Relaxed surfaces of Pt2TiO6 (P42/mnm)

Miller indices refer to the conventional cell with roughly a = 4.6 Å, c = 9.3 Å. A slab's termination, or an adsorbate's site, needn't be the most stable one. Unless it was free, the lattice is the bulk crystal's, which may come from another functional.

A (110) slab (48 O, 16 Pt and 8 Ti atoms), relaxed in r2SCAN:
72
Lattice="6.4623 0 0 0 9.2661 0 0 0 26.9009" pbc="T T F"
O 0 3.092 7.342
O 0 6.174 7.342
O 0 0 7.372
Ti 0 4.633 8.305
O 2.032 4.633 8.32
O 4.43 4.633 8.32
Pt 0 1.548 8.588
O 1.996 1.462 8.565
O 4.466 1.462 8.565
Pt 3.231 3.087 8.577
Pt 3.231 6.179 8.577
Pt 0 7.718 8.588
O 1.996 7.804 8.565
O 4.466 7.804 8.565
Ti 3.231 0 8.815
O 0 3.17 9.807
O 0 6.096 9.807
O 0 0 9.87
O 3.231 0 10.648
O 3.231 3.134 10.595
O 3.231 6.132 10.595
Ti 0 0 11.796
O 1.247 1.501 11.833
O 5.215 1.501 11.833
Pt 0 3.085 11.771
O 1.262 4.633 11.782
O 5.2 4.633 11.782
Pt 0 6.181 11.771
O 1.247 7.765 11.833
O 5.215 7.765 11.833
Pt 3.231 1.576 11.877
Ti 3.231 4.633 11.877
Pt 3.231 7.69 11.877
O 3.231 0 13.129
O 3.231 3.158 13.109
O 3.231 6.108 13.109
O 0 0 13.772
O 0 3.158 13.792
O 0 6.108 13.792
Pt 0 1.576 15.024
Ti 0 4.633 15.024
Pt 0 7.69 15.024
Ti 3.231 0 15.105
O 1.984 1.501 15.068
O 4.478 1.501 15.068
Pt 3.231 3.085 15.13
O 1.969 4.633 15.119
O 4.494 4.633 15.119
Pt 3.231 6.181 15.13
O 1.984 7.765 15.068
O 4.478 7.765 15.068
O 0 0 16.253
O 0 3.134 16.306
O 0 6.132 16.306
O 3.231 0 17.031
O 3.231 3.17 17.094
O 3.231 6.096 17.094
Ti 0 0 18.085
O 1.235 1.462 18.336
Pt 3.231 1.548 18.313
O 5.227 1.462 18.336
Pt 0 3.087 18.324
Pt 0 6.179 18.324
Pt 3.231 7.718 18.313
O 1.235 7.804 18.336
O 5.227 7.804 18.336
O 1.199 4.633 18.581
Ti 3.231 4.633 18.596
O 5.263 4.633 18.581
O 3.231 0 19.529
O 3.231 3.092 19.559
O 3.231 6.174 19.559

A (210) slab (60 O, 20 Pt and 10 Ti atoms), relaxed in r2SCAN with the first 36 atoms held:
90
Lattice="9.2661 0 0 0 10.2179 0 0 0 25.4819" pbc="T T F"
Pt 1.557 1.022 10.812
Ti 4.633 1.022 10.812
Pt 7.709 1.022 10.812
O 1.487 2.905 11.439
O 4.633 2.898 11.437
O 7.78 2.905 11.439
O 0 7.549 11.666
O 3.146 7.547 11.673
O 6.12 7.547 11.673
Ti 0 4.087 11.834
Pt 3.076 4.087 11.834
Pt 6.19 4.087 11.834
O 0 0.625 12.001
O 3.146 0.628 11.994
O 6.12 0.628 11.994
O 1.487 5.269 12.228
O 4.633 5.276 12.23
O 7.78 5.269 12.228
Pt 1.557 7.153 12.855
Ti 4.633 7.153 12.855
Pt 7.709 7.153 12.855
O 1.487 9.036 13.483
O 4.633 9.029 13.481
O 7.78 9.036 13.483
O 0 3.462 13.71
O 3.146 3.459 13.717
O 6.12 3.459 13.717
Ti 0 0 13.877
Pt 3.076 0 13.877
Pt 6.19 0 13.877
O 0 6.756 14.045
O 3.146 6.758 14.038
O 6.12 6.758 14.038
O 1.487 1.182 14.271
O 4.633 1.189 14.274
O 7.78 1.182 14.271
O 1.496 1.013 7.233
O 7.77 1.013 7.233
O 4.633 1.078 7.201
O 0 5.52 7.626
O 3.092 5.492 7.595
O 6.174 5.492 7.595
Ti 0 1.841 7.806
Pt 3.072 2.115 7.789
Pt 6.194 2.115 7.789
O 1.461 3.283 8.095
O 4.633 3.293 8.121
O 7.805 3.283 8.095
Ti 4.633 5.231 8.533
Pt 1.549 5.113 8.774
Pt 7.717 5.113 8.774
O 4.633 7.134 9.178
O 1.48 7.05 9.323
O 7.787 7.05 9.323
O 0 1.423 9.644
O 3.127 1.454 9.616
O 6.139 1.454 9.616
Pt 3.076 8.221 9.734
Pt 6.19 8.221 9.734
Ti 0 8.095 9.931
O 0 4.747 9.993
O 3.142 4.753 9.967
O 6.124 4.753 9.967
O 4.633 9.444 10.021
O 1.45 9.39 10.091
O 7.816 9.39 10.091
Pt 1.556 3.053 14.898
Pt 7.71 3.053 14.898
Ti 4.633 2.969 15.153
O 1.468 4.923 15.617
O 7.798 4.923 15.617
Ti 0 6.113 15.745
O 0 9.48 15.67
O 3.183 9.602 15.742
O 6.083 9.602 15.742
O 4.633 4.865 15.838
O 0 2.643 16.053
O 3.102 2.634 16.073
O 6.164 2.634 16.073
Pt 3.083 6.08 16.057
Pt 6.184 6.08 16.057
O 1.454 7.238 16.497
O 7.812 7.238 16.497
O 4.633 7.153 16.68
Pt 1.565 9.156 16.875
Pt 7.701 9.156 16.875
Ti 4.633 9.007 17.102
O 3.124 9.048 18.097
O 6.142 9.048 18.097
O 0 9.074 18.057

A (112) slab (48 O, 16 Pt and 8 Ti atoms), relaxed in r2SCAN:
72
Lattice="6.4623 0 0 0 11.297 0 0 0 24.7075" pbc="T T F"
O 2.014 8.392 7.407
O 0.098 10.21 7.392
O 0.039 6.377 7.528
Pt 0.089 8.275 7.542
O 4.624 8.385 7.557
O 4.877 4.306 7.894
O 0.98 3.745 8.211
Pt 5.683 2.618 8.29
O 2.846 5.733 8.264
Ti 2.915 3.966 8.442
Ti 3.278 9.218 8.368
O 3.746 2.035 8.527
Pt 6.325 5.241 9.073
O 2.152 10.743 9.066
O 0.241 1.285 9.189
O 4.585 10.649 9.228
Pt 0.128 10.687 9.285
O 0.169 8.712 9.423
Pt 3.371 0.713 10.045
O 3.078 8.285 10.001
Pt 3.151 6.307 10.133
O 5.131 6.498 10.075
O 3.243 4.31 10.238
O 1.172 6.276 10.243
O 6.376 3.938 10.792
O 2.052 2.023 10.884
Ti 0.082 2.034 11.043
O 4.573 1.914 11.096
Ti 6.429 7.55 11.058
O 0.084 0.031 11.214
O 3.106 10.905 11.733
O 5.192 8.863 11.789
Pt 3.274 3.204 11.899
O 1.217 8.794 11.915
Pt 3.209 8.889 11.915
O 3.312 6.9 12.047
O 6.392 6.444 12.613
Pt 0.033 4.455 12.745
O 2.025 4.549 12.745
Pt 6.431 10.139 12.762
O 0.137 2.439 12.928
O 4.512 4.481 12.871
O 3.158 2.015 13.447
Ti 3.16 0.013 13.618
O 5.131 0.133 13.564
Ti 3.276 5.794 13.602
O 1.19 0.024 13.777
O 3.329 9.406 13.868
O 2.07 7.068 14.417
O 6.461 9.034 14.422
Pt 0.091 7.037 14.528
Pt 6.334 1.334 14.616
O 4.573 6.846 14.586
O 0.164 5.059 14.66
O 3.073 4.632 15.237
Pt 3.114 2.657 15.376
O 5.12 2.695 15.432
O 3.002 0.762 15.471
O 1.09 2.601 15.594
Pt 3.379 8.103 15.587
O 5.959 0.011 16.133
Ti 0.327 9.377 16.218
Ti 6.427 4.126 16.292
O 0.396 7.611 16.396
O 2.262 9.599 16.45
Pt 4.021 10.726 16.37
O 4.828 9.038 16.767
O 5.08 4.958 17.104
Pt 3.153 5.069 17.119
O 3.203 6.967 17.132
O 3.144 3.134 17.268
O 1.228 4.952 17.254

A (111) slab (48 O, 16 Pt and 8 Ti atoms), relaxed in r2SCAN with the first 27 atoms held:
72
Lattice="6.4623 0 0 3.2312 9.8133 0 0 0 27.2496" pbc="T T F"
O 3.231 7.034 11.43
Pt 6.462 3.717 11.601
O 3.231 0.433 11.776
Pt 3.231 5.151 12.101
O 5.216 5.218 12.124
O 7.709 5.218 12.124
O 6.462 0.19 12.473
Ti 6.462 6.622 12.614
O 3.231 3.24 12.755
O 5.216 8.025 13.103
O 7.709 8.025 13.103
Pt 3.231 8.092 13.127
O 6.462 2.997 13.452
Pt 6.462 9.526 13.627
O 3.231 6.209 13.798
O 1.978 1.183 14.139
O 4.485 1.183 14.139
Ti 6.462 1.183 14.139
O 6.462 5.97 14.481
Pt 3.231 2.653 14.652
O 3.231 9.182 14.827
Pt 6.462 4.087 15.152
O 1.985 4.154 15.175
O 4.477 4.154 15.175
O 6.462 8.939 15.524
Ti 3.231 5.558 15.665
O 6.462 2.176 15.806
O 6.462 5.263 7.344
O 1.977 3.654 7.384
O 4.486 3.654 7.384
Pt 3.231 2.291 7.961
Ti 6.462 3.506 8.01
Pt 3.231 5.101 8.066
O 6.462 8.159 8.369
O 6.462 1.81 8.752
O 4.478 6.428 8.902
O 8.446 6.428 8.902
Pt 6.462 6.303 8.992
O 3.231 1.153 9.444
O 6.462 4.344 9.676
Ti 3.231 7.643 9.702
O 4.457 9.115 9.965
O 8.468 9.115 9.965
Pt 6.462 9.119 10.071
Pt 6.462 0.841 10.505
O 3.231 4.07 10.462
O 6.462 7.264 10.759
Ti 3.231 2.352 11.038
O 1.256 2.26 11.084
O 5.206 2.26 11.084
O 4.484 6.959 16.143
O 8.44 6.959 16.143
Pt 6.462 7.078 16.155
O 3.231 1.887 16.481
O 6.462 5.173 16.816
Pt 3.231 8.409 16.754
O 1.227 0.061 17.306
O 5.236 0.061 17.306
Ti 3.231 0.039 17.437
O 3.231 4.826 17.486
Pt 6.462 1.591 17.652
O 6.462 8.096 17.838
Pt 3.231 2.957 18.188
O 1.225 3.037 18.274
O 5.237 3.037 18.274
Ti 6.462 4.702 18.638
O 3.231 7.682 18.562
O 3.231 1.132 18.889
Pt 3.231 5.841 19.121
O 5.157 5.749 19.23
O 7.768 5.749 19.23
O 3.231 4.029 19.84
